Relaxed structures: Cmcm ZrSi(001) on R-3m Bi(01-12)

5 cells of ZrSi(001) on 4 of Bi(01-12), with [010] along [01-1-1]; the film is strained by −3.5% and −3.8% in the plane and +3.1% along its normal. The learned potential PET-MAD placed the film on the substrate, for up to three pairs of terminations. DFT then relaxed up to 6 Å on each side of the interface, with the rest of the substrate held and the rest of the film rigid, and the same atoms of each slab alone.

The interface (32 Bi, 35 Si and 35 Zr atoms), relaxed in r2SCAN+rVV10:
102
Lattice="0 9.5832 0 -9.0474 -4.7916 0 0 0 38.4" pbc="T T F"
Bi -4.533 -1.764 7.271
Bi -6.794 0.256 7.334
Bi -2.271 0.256 7.334
Bi -4.533 3.027 7.271
Bi -0.009 3.027 7.271
Bi -6.794 5.047 7.334
Bi -2.271 5.047 7.334
Bi -0.009 7.819 7.271
Bi -4.531 -2.182 10.347
Bi -4.531 2.61 10.347
Bi -0.007 2.61 10.347
Bi -0.007 7.401 10.347
Bi -6.793 0.551 10.384
Bi -2.27 0.551 10.384
Bi -6.793 5.342 10.384
Bi -2.27 5.342 10.384
Bi -4.526 -1.909 13.595
Bi -0.006 2.814 13.559
Bi -4.538 2.88 13.605
Bi -0.011 7.746 13.631
Bi -6.79 0.092 13.667
Bi -2.195 4.882 13.676
Bi -2.272 0.151 13.9
Bi -6.702 4.955 13.867
Bi -9.009 2.473 16.658
Bi -4.647 -2.038 16.876
Bi -6.66 0.475 16.85
Bi -4.408 2.729 16.91
Bi -2.403 5.324 16.854
Bi -0.028 2.975 17.059
Bi -2.089 0.253 17.24
Bi -6.929 5.067 17.232
Zr -0.026 8.534 19.476
Zr -7.243 -1.021 19.562
Zr -3.613 -1.032 19.602
Si -7.261 1.701 19.567
Si -3.648 1.687 19.573
Si -0.02 1.669 19.584
Zr -5.478 3.764 19.601
Zr -1.829 3.767 19.554
Si -5.444 6.488 19.576
Si -1.834 6.488 19.571
Zr -7.259 -3.767 21.529
Si -5.447 -1.643 21.497
Zr -5.453 1.031 21.533
Zr -1.828 1.025 21.532
Si -7.293 3.136 21.499
Si -0.019 3.148 21.478
Si -3.64 3.15 21.49
Zr -3.642 5.82 21.528
Zr -0.025 5.811 21.511
Si -1.805 7.93 21.5
Zr -7.266 -0.993 23.44
Zr -3.642 -0.992 23.444
Si -7.268 1.684 23.447
Si -3.641 1.685 23.444
Si -0.021 1.684 23.442
Zr -5.453 3.8 23.444
Zr -1.829 3.799 23.441
Si -5.451 6.476 23.446
Si -1.829 6.475 23.446
Zr -0.025 8.597 23.46
Zr -7.262 -3.767 25.372
Si -5.452 -1.642 25.371
Zr -5.453 1.025 25.372
Zr -1.833 1.024 25.372
Si -7.262 3.149 25.371
Si -3.643 3.149 25.371
Si -0.024 3.149 25.371
Zr -3.643 5.816 25.372
Zr -0.024 5.816 25.372
Si -1.833 7.941 25.371
Zr -7.262 -0.995 27.282
Zr -3.643 -0.995 27.282
Si -7.263 1.665 27.28
Si -3.644 1.665 27.28
Si -0.025 1.665 27.28
Zr -5.452 3.796 27.282
Zr -1.833 3.796 27.282
Si -5.454 6.457 27.28
Si -1.835 6.457 27.28
Zr -0.024 8.588 27.282
Zr -7.263 -3.777 29.206
Si -5.453 -1.663 29.203
Zr -5.453 1.014 29.206
Zr -1.834 1.014 29.206
Si -7.263 3.128 29.203
Si -3.644 3.128 29.203
Si -0.025 3.128 29.203
Zr -3.644 5.806 29.206
Zr -0.025 5.806 29.206
Si -1.834 7.92 29.203
Zr -7.264 -0.988 31.029
Zr -3.645 -0.988 31.029
Zr -5.454 3.804 31.029
Zr -1.835 3.804 31.029
Zr -0.026 8.595 31.029
Si -7.264 1.758 31.178
Si -3.645 1.758 31.178
Si -0.026 1.758 31.178
Si -5.455 6.55 31.178
Si -1.836 6.55 31.178

The strained slab of Cmcm ZrSi(001) alone (35 Si and 35 Zr atoms), relaxed in r2SCAN+rVV10:
70
Lattice="0 9.5832 0 -9.0474 -4.7916 0 0 0 25.6" pbc="T T F"
Si -7.261 1.69 6.959
Si -3.643 1.69 6.959
Si -0.023 1.69 6.959
Si -5.452 6.481 6.959
Si -1.833 6.481 6.959
Zr -7.256 -1.046 7.131
Zr -3.637 -1.046 7.131
Zr -5.447 3.746 7.131
Zr -1.828 3.745 7.131
Zr -0.018 8.537 7.131
Zr -7.257 -3.821 8.942
Zr -5.447 0.97 8.942
Zr -1.828 0.97 8.942
Zr -3.638 5.762 8.942
Zr -0.019 5.762 8.942
Si -5.449 -1.706 8.95
Si -7.258 3.086 8.95
Si -3.639 3.085 8.95
Si -0.02 3.086 8.95
Si -1.83 7.877 8.95
Zr -7.259 -1.039 10.873
Zr -3.64 -1.039 10.873
Si -7.259 1.629 10.874
Si -3.64 1.629 10.874
Si -0.021 1.629 10.874
Zr -5.449 3.752 10.873
Zr -1.83 3.753 10.873
Si -5.449 6.42 10.874
Si -1.831 6.42 10.874
Zr -0.021 8.544 10.873
Zr -7.259 -3.811 12.801
Si -5.45 -1.686 12.801
Zr -5.45 0.981 12.801
Zr -1.831 0.981 12.801
Si -7.259 3.106 12.801
Si -3.64 3.106 12.801
Si -0.021 3.105 12.801
Zr -3.64 5.772 12.801
Zr -0.021 5.772 12.801
Si -1.831 7.897 12.801
Zr -7.259 -1.039 14.712
Zr -3.64 -1.039 14.712
Si -7.261 1.621 14.71
Si -3.642 1.621 14.71
Si -0.023 1.621 14.71
Zr -5.449 3.752 14.712
Zr -1.83 3.752 14.712
Si -5.451 6.413 14.71
Si -1.832 6.413 14.71
Zr -0.021 8.544 14.712
Zr -7.26 -3.821 16.636
Si -5.45 -1.707 16.632
Zr -5.451 0.97 16.636
Zr -1.832 0.97 16.636
Si -7.26 3.084 16.632
Si -3.641 3.085 16.632
Si -0.022 3.084 16.632
Zr -3.641 5.762 16.636
Zr -0.022 5.762 16.636
Si -1.831 7.876 16.632
Zr -7.261 -1.031 18.458
Zr -3.642 -1.031 18.458
Zr -5.451 3.76 18.458
Zr -1.832 3.76 18.458
Zr -0.023 8.552 18.458
Si -7.261 1.714 18.608
Si -3.642 1.714 18.608
Si -0.024 1.714 18.608
Si -5.452 6.506 18.608
Si -1.833 6.506 18.608
